Relaxed point defects in GaAl3N4 (Pm)

Each is one defect in a periodic cell, named by the atoms that it adds and removes. Nearby atoms may have rearranged, and its site needn't be the most stable one. Unless it was free, the lattice is the bulk crystal's, which may come from another functional.

Pt in place of one Ga atom (Al24Ga7N32Pt, charge +1, atomic moments summing to 1.6 μB), loosely relaxed in r2SCAN:
64
Lattice="-5.0348 6.2501 -5.4107 -5.0348 -6.2501 -5.4107 -5.0419 6.2501 5.4104" pbc="T T T"
N -8.16 -1.569 -8.12
Al -10.048 1.606 -8.085
N -8.16 1.569 -8.12
Al -7.569 4.642 -6.361
N -10.706 4.718 -6.352
Al -7.556 -1.557 -6.32
N -10.707 1.575 -6.343
Al -7.556 1.556 -6.32
Al -12.614 4.665 -6.347
N -8.116 0 -5.416
Ga -10.078 3.136 -5.413
N -8.117 3.121 -5.415
Pt -5.195 6.249 -5.393
N -5.659 -3.125 -3.569
Al -7.551 0 -3.616
N -5.658 0 -3.58
N -10.699 3.136 -3.585
Al -7.559 3.131 -3.609
N -5.659 3.124 -3.569
Al -12.612 6.25 -3.575
N -10.691 6.25 -3.603
Al -7.578 6.25 -3.545
N -5.673 6.25 -3.385
Al -10.051 1.574 -2.777
N -8.163 -1.563 -2.728
Al -5.05 -1.552 -2.721
N -3.15 -1.564 -2.726
N -8.164 1.563 -2.728
Al -5.049 1.551 -2.721
N -3.149 1.563 -2.726
Al -5.013 4.644 -2.674
Al -10.085 4.685 -2.716
N -8.186 4.681 -2.708
Al -10.085 7.815 -2.716
N -8.186 7.819 -2.709
Al -2.534 1.608 -0.95
N -10.722 1.713 -1.041
N -10.714 4.706 -0.955
N -10.714 7.793 -0.955
N -10.722 10.786 -1.042
N -5.67 1.531 -0.941
Al -7.579 1.585 -0.936
Al -7.557 4.69 -0.915
N -5.673 4.674 -0.932
Al -7.557 7.81 -0.915
N -8.173 0 -0.003
Ga -4.998 -0.001 -0.004
N -2.926 0 -0.004
N -8.107 3.128 -0.005
Ga -5.043 3.113 -0.002
N -3.082 3.129 -0.004
Ga -10.053 3.18 0.013
Ga -10.067 6.25 -0.005
N -8.108 6.25 -0.007
Ga -5.039 6.25 -0.008
Ga -10.053 9.32 0.013
N -8.107 9.371 -0.005
Al -7.558 3.126 1.802
N -5.664 3.113 1.826
Al -2.525 3.118 1.802
Al -7.565 6.25 1.803
N -5.662 6.25 1.841
Al -7.558 9.373 1.803
Al -5.016 4.675 2.633

Pt in place of one Ga atom (Al24Ga7N32Pt, charge +3), loosely relaxed in r2SCAN:
64
Lattice="-5.0348 6.2501 -5.4107 -5.0348 -6.2501 -5.4107 -5.0419 6.2501 5.4104" pbc="T T T"
N -8.16 -1.568 -8.123
Al -10.026 1.638 -8.08
N -8.16 1.569 -8.122
N -10.711 1.557 -6.361
Al -7.631 4.635 -6.359
Al -12.618 4.653 -6.352
Al -7.566 -1.555 -6.317
Al -7.566 1.555 -6.316
N -10.712 4.715 -6.341
Ga -10.069 0 -5.418
N -8.116 0 -5.415
Ga -10.087 3.125 -5.412
N -8.126 3.117 -5.413
N -5.663 -3.125 -3.57
Al -7.543 0.001 -3.62
N -5.656 0 -3.581
N -10.703 3.117 -3.566
Al -7.563 3.132 -3.609
N -5.662 3.125 -3.571
Al -12.621 6.251 -3.565
N -10.7 6.25 -3.605
Al -7.631 6.25 -3.544
N -5.67 6.251 -3.508
Al -10.024 1.564 -2.807
N -8.159 -1.56 -2.725
N -3.151 -1.565 -2.722
Al -5.054 -1.545 -2.716
Al -5.054 1.546 -2.716
N -8.159 1.562 -2.725
N -3.151 1.566 -2.722
Al -4.992 4.614 -2.67
Al -10.087 4.683 -2.722
N -8.189 4.681 -2.712
Al -10.087 7.818 -2.722
N -8.188 7.82 -2.712
N -10.717 1.634 -0.973
N -10.718 4.688 -0.958
N -5.677 4.693 -0.95
N -10.718 7.812 -0.959
N -10.716 10.866 -0.974
N -5.677 1.535 -0.93
Al -7.584 1.598 -0.941
Al -2.597 1.616 -0.948
Al -7.562 4.699 -0.92
Al -7.562 7.802 -0.92
N -8.261 0.001 -0.011
Ga -5.033 0 -0.002
N -2.905 0 -0.006
Pt -0.258 -0.001 -0.016
N -8.103 3.134 -0.003
Ga -5.052 3.126 -0.001
N -3.091 3.134 -0.002
Ga -10.023 3.223 0.048
Ga -10.064 6.25 0.002
N -8.114 6.251 -0.006
Ga -10.023 9.277 0.048
N -8.103 9.368 -0.003
Al -7.558 3.132 1.808
N -5.667 3.133 1.846
Al -2.529 3.119 1.802
Al -7.575 6.25 1.803
Al -7.559 9.37 1.808
N -5.667 6.251 1.85
Al -4.989 4.687 2.603

Pt in place of one Ga atom (Al24Ga7N32Pt, charge -1, atomic moments summing to 1.6 μB), loosely relaxed in r2SCAN:
64
Lattice="-5.0348 6.2501 -5.4107 -5.0348 -6.2501 -5.4107 -5.0419 6.2501 5.4104" pbc="T T T"
N -8.175 -1.562 -8.115
Al -10.088 1.549 -8.141
N -8.175 1.561 -8.114
N -10.716 1.561 -6.359
N -10.663 4.653 -6.387
Al -7.56 -1.568 -6.321
Al -7.56 1.568 -6.321
Al -12.549 4.664 -6.339
Al -7.617 4.696 -6.329
Ga -5.05 -3.161 -5.42
N -8.114 0 -5.412
Ga -5.04 0 -5.414
Ga -10.073 3.111 -5.412
N -8.127 3.114 -5.408
Ga -5.051 3.16 -5.42
N -12.717 6.25 -5.396
N -5.67 -3.13 -3.575
Al -7.574 0 -3.597
N -5.675 0 -3.571
N -10.71 3.13 -3.577
Al -7.569 3.129 -3.606
N -5.67 3.129 -3.575
Al -12.551 6.25 -3.561
Al -7.605 6.25 -3.618
N -10.654 6.25 -3.521
N -5.755 6.249 -3.476
N -8.183 -1.566 -2.712
Al -5.042 -1.57 -2.738
N -3.156 -1.561 -2.74
Al -10.096 1.558 -2.707
N -8.183 1.566 -2.712
Al -5.042 1.569 -2.738
N -3.156 1.56 -2.74
Al -10.077 4.676 -2.699
N -8.19 4.674 -2.709
Al -5.054 4.7 -2.73
Al -10.077 7.824 -2.699
N -8.19 7.826 -2.709
N -10.824 1.638 -1.008
N -5.628 1.597 -0.976
N -10.823 10.862 -1.008
Al -7.514 1.586 -0.929
Al -2.582 1.553 -0.919
N -10.717 4.688 -0.939
Al -7.567 4.688 -0.923
N -5.681 4.688 -0.948
N -10.717 7.811 -0.939
Al -7.567 7.811 -0.923
Pt -9.748 0 -0.022
Ga -5.105 -0.001 -0.001
N -3.136 -0.001 -0.007
N -8.118 3.125 -0.011
Ga -5.038 3.139 -0.001
N -3.092 3.135 0.003
N -8.119 6.25 -0.011
Ga -5.045 6.25 -0.012
N -8.118 9.375 -0.011
Al -7.572 3.122 1.805
N -5.675 3.119 1.834
Al -2.534 3.121 1.805
Al -7.569 6.249 1.801
N -5.668 6.25 1.829
Al -7.573 9.377 1.804
Al -5.061 4.692 2.704

Pt in place of one Ga atom (Al24Ga7N32Pt, charge -3), loosely relaxed in r2SCAN:
64
Lattice="-5.0348 6.2501 -5.4107 -5.0348 -6.2501 -5.4107 -5.0419 6.2501 5.4104" pbc="T T T"
Pt -9.75 0.003 -10.31
Al -10.056 1.513 -8.201
N -8.126 -1.607 -8.057
N -8.126 1.606 -8.056
N -10.692 1.583 -6.365
N -10.667 4.648 -6.396
Al -12.565 4.664 -6.355
Al -7.535 -1.582 -6.291
Al -7.535 1.581 -6.291
Al -7.556 4.703 -6.323
Ga -5.035 -3.216 -5.411
N -8.106 -0.001 -5.401
Ga -10.061 3.119 -5.42
N -8.116 3.133 -5.392
Ga -5.035 3.214 -5.412
N -5.676 -3.121 -3.563
Al -7.57 0 -3.588
N -5.668 0 -3.562
N -10.709 3.125 -3.6
Al -7.574 3.144 -3.596
N -5.677 3.121 -3.564
Al -12.702 6.25 -3.636
Al -7.719 6.249 -3.581
N -10.719 6.249 -3.531
N -5.975 6.249 -3.213
Al -5.022 4.735 -2.79
N -8.182 -1.572 -2.73
Al -5.035 -1.573 -2.734
N -3.151 -1.548 -2.74
N -3.152 1.546 -2.741
Al -10.091 1.562 -2.705
N -8.181 1.572 -2.729
Al -5.035 1.573 -2.734
N -8.264 4.649 -2.689
Al -10.144 4.671 -2.687
Al -10.144 7.827 -2.687
N -8.264 7.849 -2.69
N -10.799 1.68 -1.057
N -10.797 10.821 -1.057
N -5.632 1.602 -0.986
N -5.658 4.667 -0.954
Al -2.523 1.548 -0.913
Al -7.53 1.584 -0.943
N -10.702 4.69 -0.902
Al -7.548 4.686 -0.936
N -10.702 7.809 -0.903
Al -7.547 7.814 -0.937
N -7.712 -0.001 -0.111
Ga -5.145 0 -0.005
N -3.154 0 -0.003
N -8.098 3.132 -0.007
Ga -5.027 3.131 -0.009
N -3.082 3.117 0.022
Ga -10.066 6.25 0.002
Ga -5.044 6.25 -0.038
N -8.096 6.251 -0.016
N -8.099 9.368 -0.006
Al -7.561 3.128 1.814
N -5.674 3.124 1.811
Al -2.538 3.106 1.816
Al -7.553 6.249 1.797
N -5.656 6.25 1.815
Al -7.561 9.37 1.815
Al -5.057 4.688 2.706

Pt in place of one Ga atom (Al24Ga7N32Pt, charge -2, atomic moments summing to 0.8 μB), loosely relaxed in r2SCAN:
64
Lattice="-5.0348 6.2501 -5.4107 -5.0348 -6.2501 -5.4107 -5.0419 6.2501 5.4104" pbc="T T T"
N -8.172 -1.57 -8.101
Al -10.092 1.531 -8.133
N -8.172 1.569 -8.101
N -10.678 4.656 -6.388
Al -7.559 -1.578 -6.315
N -10.712 1.578 -6.341
Al -7.559 1.577 -6.315
Al -12.586 4.693 -6.339
Al -7.633 4.703 -6.332
Ga -5.052 -3.188 -5.42
N -8.115 -0.001 -5.421
Ga -10.082 3.122 -5.402
N -8.132 3.123 -5.408
Ga -5.052 3.188 -5.42
Ga -10.163 6.25 -5.396
N -8.181 6.25 -5.404
N -12.677 6.251 -5.34
N -5.665 -3.14 -3.573
Al -7.569 0 -3.609
N -5.673 -0.001 -3.574
N -10.705 3.125 -3.569
Al -7.56 3.14 -3.613
N -5.664 3.138 -3.573
Al -7.561 6.249 -3.602
Al -12.555 6.25 -3.531
N -10.65 6.25 -3.492
N -5.753 6.249 -3.384
N -8.157 -1.578 -2.745
Al -5.054 -1.574 -2.737
N -3.171 -1.558 -2.748
Al -10.073 1.529 -2.687
N -8.157 1.577 -2.746
Al -5.054 1.573 -2.737
N -3.171 1.557 -2.748
Al -10.075 4.668 -2.689
N -8.193 4.668 -2.706
Al -5.057 4.717 -2.722
Al -10.074 7.831 -2.689
N -8.192 7.831 -2.706
N -5.643 1.593 -0.977
N -10.862 1.662 -1.038
N -10.861 10.839 -1.037
Al -2.598 1.547 -0.922
Al -7.551 1.557 -0.929
N -10.716 4.684 -0.928
Al -7.56 4.684 -0.926
N -5.677 4.671 -0.93
N -10.716 7.816 -0.928
Al -7.56 7.816 -0.926
Pt -9.676 0.001 -0.272
N -8.118 3.124 -0.012
Ga -5.047 3.128 0.009
N -3.098 3.127 0.003
Ga -10.079 6.25 -0.006
N -8.116 6.25 -0.017
Ga -5.052 6.25 -0.02
N -8.118 9.376 -0.011
Al -7.569 3.122 1.807
N -5.67 3.125 1.842
Al -2.525 3.109 1.798
Al -7.57 6.249 1.797
N -5.674 6.25 1.814
Al -7.569 9.377 1.807
Al -5.038 4.721 2.725

Pt in place of one Ga atom (Al24Ga7N32Pt, atomic moments summing to 2.4 μB), loosely relaxed in r2SCAN:
64
Lattice="-5.0348 6.2501 -5.4107 -5.0348 -6.2501 -5.4107 -5.0419 6.2501 5.4104" pbc="T T T"
N -8.173 -1.559 -8.124
Al -10.074 1.581 -8.103
N -8.173 1.559 -8.123
N -10.68 4.682 -6.373
Al -7.56 -1.561 -6.324
N -10.712 1.57 -6.344
Al -7.56 1.561 -6.324
Al -12.565 4.667 -6.344
Al -7.594 4.679 -6.339
N -8.115 0 -5.414
Ga -10.071 3.127 -5.413
N -8.117 3.118 -5.412
Pt -15.058 6.249 -5.389
N -5.663 -3.126 -3.571
Al -7.562 0 -3.605
N -5.664 0 -3.573
N -10.705 3.136 -3.582
Al -7.564 3.128 -3.607
N -5.663 3.125 -3.572
Al -12.569 6.25 -3.583
N -10.672 6.249 -3.564
Al -7.602 6.25 -3.59
N -5.728 6.25 -3.412
N -8.174 -1.564 -2.717
Al -5.039 -1.561 -2.728
N -3.145 -1.564 -2.733
Al -10.073 1.571 -2.746
N -8.174 1.564 -2.717
Al -5.039 1.561 -2.728
N -3.145 1.564 -2.733
Al -10.081 4.683 -2.709
N -8.188 4.676 -2.709
Al -5.039 4.669 -2.693
Al -10.081 7.816 -2.709
N -8.188 7.823 -2.709
N -5.645 1.567 -0.963
N -10.767 1.679 -1.024
N -10.717 4.702 -0.95
N -10.717 7.797 -0.95
N -10.767 10.82 -1.025
Al -7.53 1.583 -0.934
Al -2.559 1.571 -0.928
Al -7.563 4.688 -0.919
N -5.678 4.679 -0.933
Al -7.563 7.812 -0.919
N -7.917 0 -0.011
Ga -5.045 0 -0.007
N -3.072 0 -0.006
Ga -10.074 3.145 -0.001
N -8.115 3.122 -0.01
Ga -5.036 3.122 -0.002
N -3.082 3.131 -0.002
Ga -10.074 6.25 -0.003
N -8.113 6.25 -0.009
Ga -5.042 6.25 -0.007
Ga -10.074 9.354 -0.001
N -8.115 9.377 -0.01
Al -7.566 3.12 1.802
N -5.67 3.113 1.829
Al -2.529 3.122 1.804
Al -7.565 6.25 1.802
N -5.664 6.25 1.838
Al -7.566 9.379 1.802
Al -5.038 4.678 2.664

Pt in place of one Ga atom (Al24Ga7N32Pt, charge +2, atomic moments summing to 0.8 μB), loosely relaxed in r2SCAN:
64
Lattice="-5.0348 6.2501 -5.4107 -5.0348 -6.2501 -5.4107 -5.0419 6.2501 5.4104" pbc="T T T"
N -8.16 -1.571 -8.114
Al -10.035 1.622 -8.063
N -8.16 1.571 -8.114
Al -7.601 4.649 -6.365
Al -7.561 -1.56 -6.315
N -10.712 1.575 -6.34
Al -7.561 1.56 -6.315
Al -12.622 4.666 -6.347
N -10.711 4.72 -6.347
N -8.114 0 -5.417
Ga -10.082 3.137 -5.406
N -8.116 3.127 -5.415
Ga -10.052 6.25 -5.406
Pt -5.265 6.249 -5.363
N -13.262 6.251 -5.399
N -7.951 6.25 -5.403
N -5.66 -3.134 -3.569
Al -7.546 0 -3.619
N -5.658 0 -3.583
N -10.702 3.128 -3.572
Al -7.561 3.136 -3.607
N -5.66 3.134 -3.569
Al -12.619 6.25 -3.561
N -10.698 6.25 -3.595
Al -7.605 6.25 -3.529
N -5.668 6.25 -3.402
Al -10.037 1.56 -2.804
N -8.159 -1.562 -2.729
Al -5.055 -1.55 -2.722
N -3.155 -1.563 -2.727
N -8.16 1.562 -2.729
Al -5.055 1.55 -2.722
N -3.155 1.563 -2.727
Al -5.001 4.628 -2.652
Al -10.087 4.682 -2.715
N -8.189 4.679 -2.704
Al -10.087 7.819 -2.715
N -8.189 7.821 -2.704
N -10.717 1.624 -1.035
Al -2.567 1.601 -0.954
N -10.716 4.686 -0.952
N -10.716 7.814 -0.952
N -10.716 10.876 -1.036
N -5.676 1.529 -0.936
Al -7.587 1.584 -0.937
Al -7.563 4.689 -0.911
N -5.677 4.675 -0.929
Al -7.563 7.811 -0.911
N -8.111 3.123 -0.002
Ga -5.047 3.112 0.004
N -3.082 3.123 -0.004
Ga -10.045 3.175 0.024
Ga -10.065 6.25 -0.001
N -8.114 6.25 -0.008
Ga -5.037 6.25 -0.013
Ga -10.045 9.325 0.024
N -8.111 9.378 -0.003
Al -7.561 3.128 1.807
N -5.666 3.122 1.84
Al -2.527 3.114 1.804
Al -7.571 6.25 1.799
N -5.667 6.25 1.83
Al -7.561 9.373 1.807
Al -5.002 4.69 2.607
